Relaxed crystal structures

K3GaI6 (Cmc21), relaxed in r2SCAN:
{"group": "Cmc2_1", "cell": {"a": 14.016, "b": 16.795, "c": 8.088}, "sites": [["K", "4a", 0, 0.0586, 0], ["K", "8b", 0.1976, 0.4057, 0.1456], ["Ga", "4a", 0, 0.3036, 0.7366], ["I", "4a", 0, 0.2996, 0.4209], ["I", "4a", 0, 0.4487, 0.8471], ["I", "8b", 0.1454, 0.2332, 0.8654], ["I", "8b", 0.1718, 0.058, 0.302]]}

K3As7 (Cmc21), relaxed in r2SCAN:
{"group": "Cmc2_1", "cell": {"a": 10.603, "b": 9.858, "c": 13.208}, "sites": [["K", "4a", 0, 0.7593, 0.23], ["K", "8b", 0.2519, -0.0035, 0.0066], ["As", "4a", 0, 0.4019, 0.1795], ["As", "4a", 0, 0.4478, 0.3581], ["As", "4a", 0, 0.2247, 0.4208], ["As", "8b", 0.1766, 0.2478, 0.1655], ["As", "8b", 0.1187, 0.0883, 0.2879]]}

Cs3As7 (Cmc21), relaxed in r2SCAN:
{"group": "Cmc2_1", "cell": {"a": 11.238, "b": 10.619, "c": 14.027}, "sites": [["Cs", "4a", 0, 0.7588, 0.23], ["Cs", "8b", 0.2468, -0.0007, -0.0023], ["As", "4a", 0, 0.4002, 0.1739], ["As", "4a", 0, 0.4389, 0.3428], ["As", "4a", 0, 0.2313, 0.3998], ["As", "8b", 0.1666, 0.2572, 0.16], ["As", "8b", 0.1121, 0.1066, 0.2732]]}

CsNd2Br7 (Cmc21), relaxed in r2SCAN:
{"group": "Cmc2_1", "cell": {"a": 7.51, "b": 13.885, "c": 14.36}, "sites": [["Cs", "4a", 0, 0.5369, 0.415], ["Nd", "4a", 0, 0.2061, 0.2086], ["Nd", "4a", 0, 0.9024, 0.2071], ["Br", "4a", 0, 0.0535, 0.3622], ["Br", "8b", 0.2519, 0.0541, 0.1499], ["Br", "8b", 0.2501, 0.3053, 0.3363], ["Br", "8b", 0.2498, 0.3035, 0.0806]]}

Ba3SnSe4Cl2 (Cmc21), relaxed in r2SCAN:
{"group": "Cmc2_1", "cell": {"a": 12.326, "b": 15.638, "c": 7.365}, "sites": [["Ba", "4a", 0, 0.1143, 0], ["Ba", "8b", 0.1856, 0.4001, 0.0448], ["Sn", "4a", 0, 0.3045, 0.6058], ["Se", "4a", 0, 0.2875, 0.265], ["Se", "4a", 0, 0.458, 0.7251], ["Se", "8b", 0.1641, 0.2398, 0.7602], ["Cl", "8b", 0.1523, 0.0137, 0.2755]]}

Ba3SnTe4Br2 (Cmc21), relaxed in r2SCAN:
{"group": "Cmc2_1", "cell": {"a": 13.057, "b": 16.648, "c": 7.842}, "sites": [["Ba", "4a", 0, 0.1121, 0], ["Ba", "8b", 0.1867, 0.4038, 0.0505], ["Sn", "4a", 0, 0.3028, 0.6153], ["Te", "4a", 0, 0.2873, 0.2659], ["Te", "4a", 0, 0.4601, 0.736], ["Te", "8b", 0.1702, 0.2395, 0.7734], ["Br", "8b", 0.1514, 0.0158, 0.2781]]}

Ba3SiTe4Br2 (Cmc21), relaxed in r2SCAN:
{"group": "Cmc2_1", "cell": {"a": 12.917, "b": 16.485, "c": 7.687}, "sites": [["Ba", "4a", 0, 0.1165, 0], ["Ba", "8b", 0.186, 0.4028, 0.0458], ["Si", "4a", 0, 0.3054, 0.6111], ["Te", "4a", 0, 0.2908, 0.2848], ["Te", "4a", 0, 0.4514, 0.7165], ["Te", "8b", 0.1596, 0.2453, 0.7469], ["Br", "8b", 0.1505, 0.0136, 0.2772]]}

K2BaBeI6 (Cmc21), relaxed in r2SCAN:
{"group": "Cmc2_1", "cell": {"a": 13.647, "b": 16.507, "c": 7.904}, "sites": [["Ba", "4a", 0, 0.0996, 0], ["K", "8b", 0.1743, 0.4004, 0.0947], ["Be", "4a", 0, 0.3019, 0.646], ["I", "4a", 0, 0.2853, 0.3384], ["I", "4a", 0, 0.4428, 0.7355], ["I", "8b", 0.1457, 0.2399, 0.773], ["I", "8b", 0.1599, 0.0338, 0.3015]]}

K2BaBeI4Br2 (Cmc21), relaxed in r2SCAN:
{"group": "Cmc2_1", "cell": {"a": 13.056, "b": 16.461, "c": 7.655}, "sites": [["Ba", "4a", 0, 0.0975, 0], ["K", "8b", 0.1854, 0.4067, 0.0533], ["Be", "4a", 0, 0.2997, 0.6165], ["I", "4a", 0, 0.2826, 0.2991], ["I", "4a", 0, 0.4425, 0.6981], ["I", "8b", 0.1514, 0.2397, 0.7505], ["Br", "8b", 0.1531, 0.0192, 0.2803]]}

K2SrBeI4Br2 (Cmc21), relaxed in r2SCAN:
{"group": "Cmc2_1", "cell": {"a": 13.067, "b": 16.149, "c": 7.478}, "sites": [["Sr", "4a", 0, 0.0872, 0], ["K", "8b", 0.1853, 0.407, 0.0741], ["Be", "4a", 0, 0.2929, 0.6403], ["I", "4a", 0, 0.2762, 0.3189], ["I", "4a", 0, 0.4393, 0.7209], ["I", "8b", 0.1491, 0.2314, 0.7863], ["Br", "8b", 0.1477, 0.0267, 0.2863]]}

Rb2SrBeI4Br2 (Cmc21), relaxed in r2SCAN:
{"group": "Cmc2_1", "cell": {"a": 13.55, "b": 16.517, "c": 7.52}, "sites": [["Sr", "4a", 0, 0.084, 0], ["Rb", "8b", 0.1839, 0.4062, 0.0791], ["Be", "4a", 0, 0.2878, 0.6422], ["I", "4a", 0, 0.2687, 0.3241], ["I", "4a", 0, 0.4328, 0.7105], ["I", "8b", 0.143, 0.2282, 0.7913], ["Br", "8b", 0.1424, 0.0266, 0.2865]]}

K2SrBeI4Br2 (Cmc21), relaxed in r2SCAN:
{"group": "Cmc2_1", "cell": {"a": 13.308, "b": 15.698, "c": 7.776}, "sites": [["Sr", "4a", 0, 0.0843, 0], ["K", "8b", 0.1815, 0.386, 0.1521], ["Be", "4a", 0, 0.2953, 0.7347], ["I", "4a", 0, 0.2853, 0.4249], ["I", "4a", 0, 0.4413, 0.8333], ["Br", "8b", 0.1329, 0.2293, 0.8489], ["I", "8b", 0.1597, 0.0472, 0.3096]]}

K2SrBeI4Br2 (C2/c), relaxed in r2SCAN:
{"group": "C2/c", "cell": {"a": 13.442, "b": 17.049, "c": 7.745, "beta": 107.69}, "sites": [["Sr", "4e", 0, 0.072, 0.75], ["Be", "4e", 0, 0.3098, 0.75], ["K", "8f", 0.3152, 0.0891, 0.5126], ["Br", "8f", 0.1464, 0.0338, 0.1265], ["I", "8f", 0.1308, 0.2267, 0.6764], ["I", "8f", 0.0823, 0.3918, 0.0078]]}
